Relaxed structures: MnTa on amorphous HfO2

The learned potential PET-MAD made the oxide and the electrode by melting and quenching. DFT then relaxed the atoms toward forces of 0.1 eV/Å.

A periodic stack of oxide and electrode (Hf42Mn40O84Ta40), relaxed in r2SCAN:
206
Lattice="10.5 0 0 0 10.5 0 0 0 25.8778" pbc="T T T"
Hf 1.635 0.484 0.03
O 8.483 2.699 0.101
O 10.339 9.837 0.069
Hf 3.615 5.769 0.289
O 6.891 9.833 0.628
Hf 6.573 6.638 1.041
O 0.958 2.144 1.057
O 10.239 7.585 1.142
O 0.111 4.545 1.616
O 2.905 4.436 1.729
O 5.234 5.492 1.722
O 1.738 9.959 1.823
O 3.166 7.051 1.92
O 4.513 10.479 1.916
O 8.91 0.38 1.977
O 5.729 8.107 2.338
Hf 10.379 9.366 2.261
O 8.056 6.254 2.394
Hf 10 6.176 2.53
O 6.725 1.408 2.717
Hf 1.529 3.306 2.657
Hf 6.806 9.789 2.688
Hf 3.731 8.727 2.928
O 8.38 8.616 3.253
Hf 4.831 1.639 3.412
Hf 3.872 5.372 3.425
O 2.697 1.788 3.486
O 0.579 7.721 3.489
Hf 8.641 1.529 3.712
O 4.96 3.663 3.668
O 10.366 2.834 3.87
O 10.36 0.132 4.085
O 5.285 10.079 4.149
O 2.108 4.592 4.189
O 7.72 3.183 4.44
O 4.004 7.244 4.382
O 9.499 5.714 4.532
O 2.49 9.502 4.461
Hf 8.103 7.231 4.718
O 7.709 0.144 4.865
Hf 1.616 0.782 4.909
O 6.564 5.889 4.987
O 5.218 1.831 5.361
Hf 9.362 3.906 5.399
Hf 1.181 8.107 5.434
Hf 6.029 3.832 5.62
O 9.647 8.211 5.688
O 4.221 5.024 5.784
O 9.415 1.766 6.087
Hf 5.206 7.053 6.125
Hf 5.977 0.12 6.169
O 1.684 6.386 6.278
O 7.043 8.122 6.256
Hf 9.297 10.17 6.275
O 1.945 2.135 6.406
O 0.876 9.986 6.391
Hf 2.288 4.357 6.455
O 4.685 9.098 6.473
O 7.893 4.032 6.874
O 0.189 4.069 6.873
O 7.637 10.486 7.535
Mn 4.654 5.035 7.754
Ta 0.145 2.142 8.001
Ta 7.845 2.162 8.023
Ta 1.806 6.94 8.317
Ta 3.946 9.117 8.287
Ta 7.224 8.004 8.525
Ta 1.203 9.691 8.46
Ta 2.794 1.489 8.593
Ta 5.176 2.866 8.597
Ta 7.114 5.014 8.59
Ta 10.332 4.917 8.774
Mn 4.937 6.806 9.009
Ta 9.02 10.217 9.254
Ta 2.683 4.563 9.372
Mn 9.203 7.099 9.703
Mn 9.266 2.822 9.91
Ta 5.748 0.6 9.957
Mn 5.536 8.717 10.147
Mn 3.032 7.325 10.352
Mn 4.926 5 10.512
Ta 0.694 1.068 10.748
Mn 0.756 6.131 10.834
Mn 8.247 1.146 10.914
Mn 0.942 3.506 10.87
Ta 3.037 9.914 10.904
Mn 9.156 4.754 10.969
Ta 0.328 8.674 11.023
Ta 3.729 2.574 11.092
Ta 6.798 3.188 11.093
Ta 7.101 6.266 11.089
Ta 7.648 9.069 11.676
Ta 4.764 7.528 12.12
Ta 2.758 5.287 12.162
Mn 9.467 6.799 12.372
Mn 9.539 2.529 12.597
Mn 9.603 0.299 12.747
Ta 4.793 0.621 12.746
Mn 0.323 4.652 12.709
Mn 2.116 7.823 12.653
Mn 7.251 0.843 12.864
Mn 1.661 10.188 12.991
Ta 5.335 4.811 13.114
Ta 1.914 2.252 13.214
Ta 8.223 4.566 13.434
Mn 10.093 8.53 13.539
Mn 6.314 2.654 13.71
Ta 7.105 7.08 13.784
Mn 3.547 9.17 13.847
Mn 1.003 6.353 13.911
Mn 5.749 9.169 14.09
Mn 4.125 2.665 14.521
Mn 2.691 4.407 14.473
Ta 8.237 9.639 14.769
Ta 0.292 0.714 14.942
Ta 4.064 6.822 14.901
Ta 0.038 3.759 14.994
Mn 3.154 0.611 15.091
Mn 5.963 0.373 15.306
Ta 8.078 2.156 15.354
Ta 1.608 8.492 15.395
Ta 9.403 6.703 15.545
Ta 6.49 4.993 15.803
Mn 1.493 5.707 16.055
Mn 6.677 7.857 16.147
Ta 2.228 2.846 16.542
Mn 4.102 4.75 16.495
Ta 4.347 9.298 16.538
Ta 5.378 2.219 16.618
Mn 8.764 4.408 16.582
Mn 1.872 0.219 16.841
Mn 10.157 9.479 16.77
Mn 8.468 0.215 17.075
Mn 2.893 7.351 17.24
Ta 10.115 2.024 17.375
Mn 7.715 6.686 17.474
Mn 0.322 7.591 17.546
Mn 0.003 4.929 17.58
Ta 5.083 6.642 17.829
Mn 2.548 4.951 17.89
Mn 1.877 9.041 18.212
O 5.499 1.833 18.637
O 8.11 10.351 18.98
Hf 4.033 3.173 19.113
O 10.349 1.719 19.393
O 7.547 7.126 19.374
O 0.046 5.07 19.524
O 5.442 9.084 19.502
Hf 10.06 10.171 19.514
Hf 6.337 0.329 19.695
Hf 1.031 3.343 19.769
O 4.99 6.454 19.829
O 2.686 4.695 19.872
O 2.715 2.019 20.12
O 1.679 9.721 20.155
Hf 9.143 6.273 20.281
O 5.098 3.973 20.718
O 8.166 4.609 20.771
Hf 6.223 7.791 20.801
O 9.844 8.367 20.757
O 7.133 1.642 21.055
Hf 3.869 5.585 21.285
Hf 2.992 0.461 21.416
O 4.912 0.511 21.382
Hf 1.289 8.209 21.543
Hf 6.817 3.535 21.595
O 7.088 9.585 21.624
O 9.817 0.281 21.713
O 0.603 3.273 21.84
O 2.097 6.452 21.848
O 7.846 7.152 22.065
O 10.124 6.099 22.216
O 4.855 7.14 22.345
O 2.911 9.093 22.386
Hf 8.852 8.981 22.601
O 3.115 4.358 22.726
Hf 9.806 1.973 22.821
Hf 6.444 0.721 22.9
O 2.574 1.4 23.064
Hf 1.1 4.916 23.057
O 7.841 2.376 23.238
O 5.364 2.551 23.212
O 6.885 4.772 23.218
O 0.417 8.725 23.257
Hf 8.575 5.88 23.644
O 9.671 3.957 23.753
Hf 3.97 8.182 23.933
O 8.213 10.442 23.902
O 5.312 9.762 23.972
Hf 3.519 2.893 24.064
O 8.864 7.78 24.373
O 0.069 1.576 24.612
Hf 6.701 3.54 24.834
O 1.77 3.883 24.805
O 2.425 6.934 24.797
O 10.489 5.82 24.862
Hf 0.318 7.776 25.084
O 6.374 1.447 25.243
O 4.754 4.189 25.252
O 3.08 9.569 25.318
O 5.042 7.148 25.468
O 7.54 5.372 25.551
O 3.486 1.585 25.7
Hf 10.394 3.539 25.67
Hf 4.908 0.112 25.814
Hf 8.345 0.647 25.818

A periodic stack of oxide and electrode (Hf42Mn40O84Ta40), relaxed in r2SCAN:
206
Lattice="10.5 0 0 0 10.5 0 0 0 25.2503" pbc="T T T"
O 6.691 8.528 0.039
Hf 5.393 2.791 0.118
O 9.287 7.783 0.315
Hf 7.685 10.305 0.306
O 4.579 0.906 0.457
O 7.189 1.726 0.555
O 0.99 5.27 0.852
Hf 2.528 7.02 0.868
O 3.801 8.698 0.967
O 9.526 2.695 1.538
O 3.861 3.115 1.466
O 9.345 10.146 1.519
O 6.888 6.527 1.748
O 2.346 0.484 1.777
O 6.161 3.786 1.785
O 4.225 6.314 1.784
Hf 5.544 8.097 1.779
Hf 0.35 1.057 1.899
O 6.644 9.859 2.012
Hf 10.398 4.353 2.417
O 1.387 7.545 2.405
Hf 9.881 8.221 2.39
Hf 4.04 1.307 2.513
Hf 7.611 2.532 2.504
O 9.471 6.218 2.524
Hf 4.436 4.572 2.798
O 0.955 2.656 3.105
O 2.408 4.98 3.188
O 5.993 1.383 3.271
O 8.405 4.175 3.38
O 8.222 8.265 3.477
O 0.385 10.426 3.633
Hf 7.653 6.091 3.66
O 5.647 8.371 3.799
O 8.474 1.192 3.875
O 3.737 2.741 4.041
Hf 7.049 10.111 4.011
O 3.528 0.054 4.052
O 5.786 5.113 4.208
Hf 1.639 6.446 4.407
O 0.317 4.769 4.503
O 0.291 7.994 4.467
Hf 1.936 3.402 4.743
O 3.018 7.844 4.718
Hf 1.86 9.578 4.783
Hf 9.873 0.793 5.388
O 8.613 6.316 5.411
O 1.757 1.48 5.598
Hf 4.751 8.489 5.641
O 8.486 9.708 5.587
O 5.718 10.361 5.641
O 2.988 5.146 5.657
Hf 4.047 1.184 5.837
O 9.89 2.676 6.121
O 5.767 6.869 6.144
Hf 9.562 7.957 6.21
O 4.94 2.911 6.31
O 0.501 9.677 6.344
Hf 9.671 4.717 6.362
Hf 5.006 4.963 6.369
O 3.215 9.764 6.368
O 0.642 6.397 6.525
O 7.786 4.048 6.95
Mn 8.246 10.181 7.444
Ta 1.165 2.443 7.568
Ta 2.087 5.127 7.594
Ta 8.593 2.22 7.932
Mn 5.688 7.172 8.073
Mn 3.281 9.119 8.12
Mn 4.398 2.706 8.154
Mn 10.413 6.486 8.432
Ta 0.064 10.191 8.359
Ta 6.063 0.067 8.475
Ta 7.258 5.018 8.635
Mn 3.581 7.046 8.681
Ta 8.124 8.146 8.878
Mn 10.352 4.341 9.103
Ta 2.885 0.771 9.345
Mn 6.208 2.44 9.447
Ta 4.382 4.745 9.39
Mn 2.155 3.416 9.72
Mn 4.637 8.911 9.771
Mn 2.081 8.627 9.943
Mn 0.256 1.936 9.966
Mn 0.001 8.108 10.016
Ta 8.366 0.412 10.263
Ta 1.616 5.984 10.344
Ta 8.544 3.204 10.501
Ta 5.984 6.775 10.609
Mn 4.269 2.31 10.773
Ta 8.926 5.993 10.802
Mn 5.62 0.268 10.899
Mn 7.044 8.884 10.96
Mn 3.642 7.173 11.275
Ta 0.712 10.317 11.327
Mn 3.406 10.134 11.599
Mn 2.136 1.983 11.691
Mn 9.203 8.74 11.672
Ta 6.087 4.241 11.758
Mn 6.78 1.935 11.866
Ta 0.425 3.926 11.933
Ta 3.259 4.393 12.127
Mn 4.97 8.604 12.391
Mn 8.373 4.357 12.741
Ta 1.932 8.043 12.832
Ta 9.588 1.624 12.913
Ta 4.484 1.421 13.147
Ta 7.439 7.19 13.069
Ta 7.093 10.245 13.209
Ta 10.12 6.41 13.342
Mn 1.892 0.35 13.488
Mn 4.284 6.495 13.541
Mn 1.956 2.654 13.904
Mn 6.112 5.296 14.098
Ta 9.711 9.256 14.089
Mn 3.951 9.42 14.142
Ta 7.086 2.7 14.217
Mn 10.236 3.554 14.499
Ta 1.867 5.304 14.53
Ta 4.32 3.767 14.785
Mn 8.476 5.084 14.852
Ta 5.636 7.774 15.175
Mn 1.65 9.43 15.194
Mn 5.551 0.218 15.27
Mn 8.294 0.796 15.375
Mn 8.34 7.321 15.442
Mn 2.834 7.605 15.358
Ta 0.42 1.135 15.516
Mn 0.486 7.434 15.543
Ta 3.183 0.891 15.783
Mn 3.966 5.708 16.221
Mn 10.161 5.432 16.268
Ta 8.742 2.877 16.513
Ta 6.719 5.011 16.453
Ta 7.308 9.42 16.514
Mn 9.827 9.491 16.592
Ta 2.162 3.339 16.749
Ta 5.771 2.119 16.751
Ta 3.974 8.445 17.344
Mn 4.555 4.186 17.474
Ta 1.859 6.255 17.496
Ta 1.38 9.399 17.592
Ta 9.585 7.335 17.824
O 9.37 2.347 18.375
O 7.189 9.625 18.57
O 1.984 2.683 18.678
Hf 3.418 1.157 18.788
O 5.583 1.671 18.781
Hf 7.75 1.138 18.959
Hf 8.638 4.399 19.058
O 4.979 7.49 19.123
O 5.136 4.387 19.235
O 4.022 9.796 19.168
O 7.762 6.169 19.303
O 1.393 0.124 19.377
O 2.195 5.674 19.46
Hf 0.387 2.014 19.722
Hf 5.759 9.239 19.849
O 10.464 4.08 19.893
Hf 4.099 5.937 20.002
O 9.871 7.269 19.965
O 7.578 2.994 20.088
O 9.316 0.645 20.457
Hf 0.232 9.152 20.525
Hf 5.56 2.85 20.615
O 6.571 0.489 20.728
O 3.802 1.842 20.82
Hf 0.661 5.776 20.872
O 1.692 7.774 20.985
Hf 8.049 6.936 21.205
O 4.22 4.232 21.499
O 6.359 8.209 21.462
O 1.102 1.996 21.563
O 9.169 5.276 21.668
O 9.056 8.768 21.694
O 6.621 5.348 21.941
O 4.055 6.788 21.965
O 1.7 4.696 22.175
Hf 7.841 0.821 22.267
Hf 2.783 2.845 22.404
O 6.579 2.505 22.469
O 0.819 9.662 22.545
O 9.131 2.319 22.842
Hf 8.014 4.047 22.89
Hf 2.423 7.792 22.885
O 0.425 6.826 22.981
Hf 4.918 5.246 23.184
Hf 0.405 1.213 23.383
O 8.013 7.384 23.363
Hf 5.787 8.525 23.396
O 2.632 1.113 23.5
O 3.884 9.124 23.473
O 6.644 10.361 23.582
Hf 9.856 8.466 23.666
O 4.118 3.515 23.942
O 9.131 10.443 23.878
O 1.048 3.087 23.995
Hf 0.747 5.008 24.136
O 2.726 6.136 24.218
O 5.585 6.733 24.346
O 6.604 4.436 24.408
O 9.134 5.008 24.405
O 1.62 8.474 24.792
Hf 7.641 6.4 25.104
Hf 2.828 10.347 25.08
O 0.819 0.578 25.216

A periodic stack of oxide and electrode (Hf42Mn40O84Ta40), relaxed in r2SCAN:
206
Lattice="10.5 0 0 0 10.5 0 0 0 25.4178" pbc="T T T"
Hf 2.799 9.603 0.116
Hf 1.158 3.796 0.299
O 1.15 0.392 0.371
O 7.769 3.035 0.726
Hf 5.844 9.568 0.704
O 7.073 5.46 0.956
O 9.568 6.108 1.139
O 4.806 2.659 1.236
O 1.664 5.671 1.23
O 4.253 5.896 1.345
O 4.048 0.125 1.41
O 10.229 2.954 1.383
O 7.314 7.938 1.435
O 9.885 9.162 1.645
Hf 10.204 0.758 1.707
O 2.41 3.337 1.768
Hf 6.586 1.832 1.884
Hf 0.505 7.479 1.918
O 2.226 8.755 1.885
O 7.343 10.443 1.908
Hf 8.612 4.381 1.978
Hf 6.012 6.497 2.324
O 5.13 8.481 2.376
Hf 3.46 1.754 2.642
Hf 2.939 5.091 2.836
O 1.379 0.996 2.854
Hf 8.167 9.003 3.142
O 8.139 2.346 3.162
O 7.216 5.074 3.388
O 5.345 1.335 3.507
Hf 3.511 8.517 3.458
O 1.888 7.17 3.586
O 9.671 0.131 3.72
O 9.751 4.768 3.711
O 9.664 7.571 3.667
O 3.745 3.481 3.824
O 4.389 6.404 3.82
O 7.022 7.484 4.07
O 3.169 10.383 4.248
O 1.795 4.96 4.619
Hf 8.484 6.155 4.621
O 7.205 10.144 4.604
Hf 1.03 0.386 4.809
Hf 8.297 1.306 4.901
O 1.302 2.36 5.146
Hf 5.139 0.253 5.319
Hf 0.075 3.952 5.412
O 4.894 8.69 5.405
Hf 1.327 6.931 5.604
O 8.673 3.268 5.726
Hf 5.271 6.64 5.705
Hf 3.106 3.584 5.819
O 1.158 8.995 5.838
O 3.867 1.742 5.979
O 9.876 0.842 6.131
O 4.923 4.484 6.148
O 10.017 5.976 6.089
O 6.618 1.625 6.186
O 7.155 5.772 6.167
O 3.183 6.641 6.39
Hf 6.817 3.694 6.586
O 1.416 4.334 6.931
Mn 5.641 8.772 7.388
Mn 3.738 1.572 7.853
Mn 2.072 6.031 8.048
Ta 0.923 9.049 8.02
Ta 9.875 1.488 8.079
Mn 4.558 4.503 8.191
Ta 6.143 1.278 8.312
Ta 7.093 6.217 8.272
Ta 9.928 6.515 8.313
Ta 4.322 6.981 8.46
Ta 3.896 9.745 8.695
Ta 1.779 3.627 8.789
Ta 8.246 8.931 8.875
Mn 6.993 3.706 9.113
Mn 9.09 4.146 9.183
Ta 1.921 1.02 9.494
Mn 4.308 2.885 9.518
Mn 1.852 7.475 9.562
Mn 10.145 10.335 9.648
Mn 6.136 7.884 9.97
Mn 6.086 10.056 9.961
Mn 10.415 2.586 10.195
Ta 8.171 1.2 10.455
Ta 3.008 5.497 10.574
Ta 0.326 5.173 10.759
Ta 5.639 5.168 10.778
Mn 4.115 0.559 10.991
Mn 5.725 2.219 11.018
Ta 8.195 6.555 10.961
Ta 3.873 8.124 11.144
Ta 10.371 8.214 11.116
Mn 1.963 9.64 11.217
Mn 8.065 9.153 11.354
Ta 2.859 3.04 11.642
Ta 8.083 3.81 11.551
Mn 0.228 0.522 11.884
Mn 6.246 10.331 12.133
Mn 1.705 7.037 12.322
Ta 6.01 7.726 12.615
Mn 2.261 0.913 12.782
Ta 0.001 2.77 12.832
Mn 7.276 1.599 12.946
Mn 9.002 -0.001 12.973
Mn 3.941 9.856 13.017
Mn 5.823 3.449 13.075
Ta 9.669 5.551 13.248
Mn 4.703 1.439 13.263
Mn 1.78 5.09 13.305
Ta 4.32 5.354 13.327
Mn 7.032 5.565 13.345
Ta 8.468 8.07 13.876
Ta 0.887 9.288 13.911
Ta 3.397 7.804 14.234
Mn 8.018 3.65 14.293
Ta 2.894 2.926 14.468
Ta 6.053 9.916 14.741
Mn 0.596 1.15 14.753
Mn 8.609 1.701 14.815
Mn 0.682 6.745 14.807
Mn 5.981 2.073 15.06
Ta 5.924 7.011 15.291
Ta 0.183 3.863 15.413
Mn 9.141 10.056 15.447
Ta 3.183 0.222 15.451
Mn 5.878 4.335 15.5
Ta 8.461 5.835 15.878
Ta 3.14 5.432 15.976
Mn 9.856 8.187 16.04
Mn 1.991 8.032 16.178
Mn 7.285 0.722 16.522
Mn 10.001 1.611 16.631
Mn 5.136 0.475 17.006
Ta 7.892 3.183 16.975
Ta 4.316 8.481 17.044
Ta 1.84 2.261 17.109
Ta 4.512 3.078 17.078
Ta 0.695 5.874 17.113
Ta 7.449 8.713 17.068
Ta 0.824 9.91 17.059
Mn 6.368 5.716 17.22
Hf 8.742 5.446 18.85
O 8.296 3.457 19.024
O 4.314 4.01 18.952
O 0.807 9.594 19.018
O 0.339 5.471 19.123
O 6.81 6.183 19.128
O 4.508 8.165 19.073
O 7.101 9.014 19.098
O 1.767 2.414 19.19
Hf 5.314 10.089 19.492
Hf 4.713 6.222 19.567
Hf 2.021 4.412 19.674
O 9.412 7.52 19.68
O 2.669 6.389 19.87
Hf 0.962 7.697 19.929
Hf 1.083 0.735 20.194
O 3.634 0.74 20.329
O 6.32 1.197 20.309
O 9.729 1.246 20.378
Hf 4.729 2.618 20.477
Hf 7.616 7.66 20.516
Hf 8.032 2.189 20.755
O 6.301 3.702 21.017
O 3.465 4.16 21.189
O 1.64 9.146 21.285
O 0.919 4.079 21.432
O 8.444 5.867 21.416
O 5.774 6.626 21.386
O 4.788 9.343 21.76
O 0.47 6.831 21.857
O 7.455 8.838 22.041
O 1.652 1.505 22.106
O 8.606 3.525 22.192
Hf 3.439 0.178 22.344
O 4.185 2.159 22.516
Hf 6.929 4.936 22.502
Hf 10.085 5.068 22.573
O 7.861 1.172 22.715
Hf 2.445 3.573 22.816
O 10.188 10.056 22.836
Hf 5.306 7.907 23.089
O 3.557 6.987 23.153
Hf 0.766 8.32 23.171
Hf 8.299 9.874 23.515
O 2.038 9.903 23.65
O 6.373 3.367 23.798
Hf 0.614 1.05 23.933
O 6.45 6.396 23.866
O 10.344 2.966 24.002
O 1.323 5.075 23.96
O 8.636 5.081 24.071
O 9.396 7.97 24.07
Hf 8.247 2.597 24.206
O 4.222 0.304 24.264
O 3.766 4.367 24.285
O 6.815 8.856 24.508
Hf 4.793 2.329 24.617
O 2.265 2.382 24.562
O 9.222 0.81 24.995
Hf 3.171 6.243 24.96
O 1.597 7.783 25.025
Hf 8.039 6.807 25.153
O 4.381 8.241 25.171
O 6.351 1.064 25.339

A periodic stack of oxide and electrode (Hf42Mn40O84Ta40), relaxed in r2SCAN:
206
Lattice="10.5 0 0 0 10.5 0 0 0 25.9254" pbc="T T T"
Hf 2.998 7.165 0.01
O 9.813 0.144 0.14
Hf 5.55 4.685 0.077
Hf 3.314 2.141 0.207
Hf 1.343 10.063 0.189
O 4.926 0.613 0.298
O 1.374 1.52 0.605
O 8.887 2.451 0.775
Hf 7.25 7.463 0.868
O 3.047 9.019 0.973
O 8.915 6.209 1.088
O 1.292 6.554 1.099
O 7.377 10.354 1.137
O 5.193 3.022 1.396
O 3.806 5.864 1.376
Hf 9.023 4.311 1.552
Hf 7 1.833 1.68
O 2.748 3.546 1.742
O 6.434 5.694 1.738
O 5.465 8.073 1.806
Hf 4.688 9.951 1.919
O 3.208 1.016 2.145
O 0.751 9.731 2.219
Hf 9.167 9.932 2.322
Hf 1.966 5.219 2.446
O 7.574 3.54 2.735
O 0.09 4.351 2.748
O 8.076 8.235 2.674
O 8.297 1.009 3.15
O 5.57 1.152 3.095
Hf 5.024 6.328 3.055
Hf 4.022 2.808 3.192
Hf 1.993 0.228 3.63
O 0.647 1.58 3.692
O 2.978 6.569 3.79
O 3.872 9.567 3.814
O 5.164 4.399 3.939
O 2.269 4.073 4.25
O 5.487 7.563 4.545
O 9.318 9.528 4.463
O 7.732 5.959 4.648
Hf 7.521 8.064 4.602
O 3.417 1.595 4.674
Hf 0.313 3.194 4.714
Hf 7.109 4.005 4.732
O 8.865 2.884 4.936
O 6.767 9.919 4.967
Hf 8.312 0.89 5.243
Hf 5.087 0.564 5.264
Hf 3.415 8.178 5.316
O 10.498 5.18 5.447
O 6.437 2.108 5.494
O 1.9 9.832 5.505
Hf 2.024 5.571 5.701
O 1.374 7.471 5.891
O 10.067 0.732 6.229
O 8.636 7.881 6.331
Hf 0.036 9.159 6.284
O 3.798 6.444 6.377
O 0.988 2.987 6.642
Hf 8.973 5.8 6.633
O 4.348 9.506 6.552
O 7.57 4.367 6.687
Mn 6.504 1.68 7.559
Ta 2.588 10.082 7.839
Ta 0.384 1.453 7.972
Mn 1.256 7.235 7.997
Ta 5.651 10.018 8.091
Ta 1.149 4.299 8.25
Ta 3.409 6.123 8.317
Mn 7.77 3.622 8.432
Ta 8.227 8.327 8.405
Ta 3.541 2.088 8.656
Mn 8.133 0.739 8.961
Mn 9.905 6.353 8.951
Ta 0.078 9.253 9.265
Mn 9.624 3.599 9.473
Ta 5.546 4.469 9.463
Mn 5.869 1.823 9.598
Mn 7.867 5.588 9.589
Ta 5.95 7.389 9.763
Mn 3.099 4.147 10.05
Ta 2.995 8.339 10.047
Mn 4.363 10.394 10.044
Mn 1.904 0.385 10.197
Mn 1.31 2.772 10.314
Mn 7.082 9.886 10.285
Mn 10.036 1.223 10.524
Ta 1.171 6.114 10.628
Ta 7.719 2.895 11.024
Mn 3.452 1.865 11.159
Mn 4.079 6.041 11.172
Ta 8.753 7.69 11.267
Mn 9.165 5.232 11.374
Mn 8.839 10.291 11.491
Mn 4.946 3.548 11.624
Mn 5.026 8.699 11.707
Ta 0.876 8.919 11.837
Mn 10.348 3.372 11.936
Ta 6.501 5.691 12.143
Ta 5.76 0.821 12.152
Mn 2.751 7.281 12.398
Mn 3.396 9.998 12.44
Ta 2.34 4.087 12.518
Ta 1.105 1.199 12.709
Ta 7.091 9.05 13.325
Ta 8.673 1.422 13.437
Mn 3.869 2.205 13.449
Mn 8.677 4.395 13.411
Ta 0.233 6.361 13.412
Mn 9.707 9.28 13.546
Ta 6.483 3.179 13.614
Mn 8.232 6.78 13.657
Mn 4.504 4.786 13.914
Ta 4.768 7.558 13.986
Mn 0.023 3.04 14.335
Mn 2.69 6.299 14.325
Ta 1.796 9.077 14.468
Mn 6.329 0.746 14.684
Mn 2.284 1.369 14.823
Mn 4.382 10.377 14.791
Ta 2.149 3.901 15.329
Ta 6.665 5.466 15.285
Ta 10.4 0.438 15.502
Mn 8.033 10.074 15.473
Ta 9.349 7.96 15.571
Mn 8.01 3.268 15.732
Ta 4.862 2.766 15.831
Ta 9.706 4.99 15.81
Mn 1.326 6.752 15.88
Ta 6.275 8.381 16.151
Mn 3.484 8.359 16.35
Ta 4.102 5.796 16.529
Mn 5.187 0.072 16.889
Ta 2.7 0.543 16.999
Ta 7.63 1.474 17.049
Ta 0.236 2.696 17.212
Ta 1.088 8.732 17.261
Ta 1.387 5.307 17.741
Mn 4.438 8.764 18.024
Ta 3.232 3.373 18.068
Ta 6.214 4.045 18.059
O 9.222 1.62 18.432
Mn 5.419 1.795 18.358
O 0.306 8.887 19.162
Hf 0.129 0.42 19.497
O 7.556 3.864 19.679
O 1.42 5.865 19.732
O 5.715 5.563 19.832
Hf 3.827 6.123 19.868
O 3.869 8.152 19.866
Hf 7.741 1.889 20.009
O 3.059 4.017 20.068
O 6.298 9.29 20.056
O 5.717 1.357 20.198
Hf 10.411 7.163 20.203
O 8.425 7.391 20.33
O 8.783 0.028 20.532
O 3.144 0.785 20.647
Hf 0.946 3.893 20.698
O 10.034 2.425 20.814
Hf 4.193 2.514 20.942
Hf 7.501 5.548 20.881
Hf 4.539 9.821 20.868
O 9.647 5.217 21.031
O 0.721 0.267 21.424
Hf 7.535 8.895 21.422
O 0.614 7.787 21.85
O 7.555 1.821 22.043
O 3.336 6.271 22.024
O 2.398 2.753 22.128
O 6.761 7.003 22.165
Hf 9.543 1.034 22.396
O 4.939 3.772 22.358
O 3.025 9.372 22.365
O 7.591 4.462 22.593
O 1.002 4.642 22.589
O 5.721 9.223 22.591
Hf 2.268 0.765 22.681
O 4.556 1.135 22.759
Hf 2.187 7.64 22.97
O 8.608 9.827 23.105
Hf 9.545 4.691 23.201
Hf 6.434 2.806 23.462
Hf 2.981 4.391 23.545
O 9.344 2.673 23.686
O 9.446 6.518 23.806
Hf 5.681 7.247 23.816
O 0.549 0.886 23.882
Hf 4.925 10.306 24.264
O 6.716 0.94 24.44
O 1.954 6.127 24.444
O 3.963 8.257 24.424
O 4.381 5.763 24.633
O 2.932 0.423 24.744
O 4.439 3.247 24.799
O 1.945 3.239 24.855
O 1.198 8.37 24.954
O 6.449 8.782 25.061
Hf 8.116 10.044 25.064
O 6.99 3.617 25.246
O 6.728 6.281 25.204
Hf 0.014 2.404 25.35
O 10.096 4.505 25.502
Hf 10.276 6.756 25.547
O 8.938 8.33 25.918
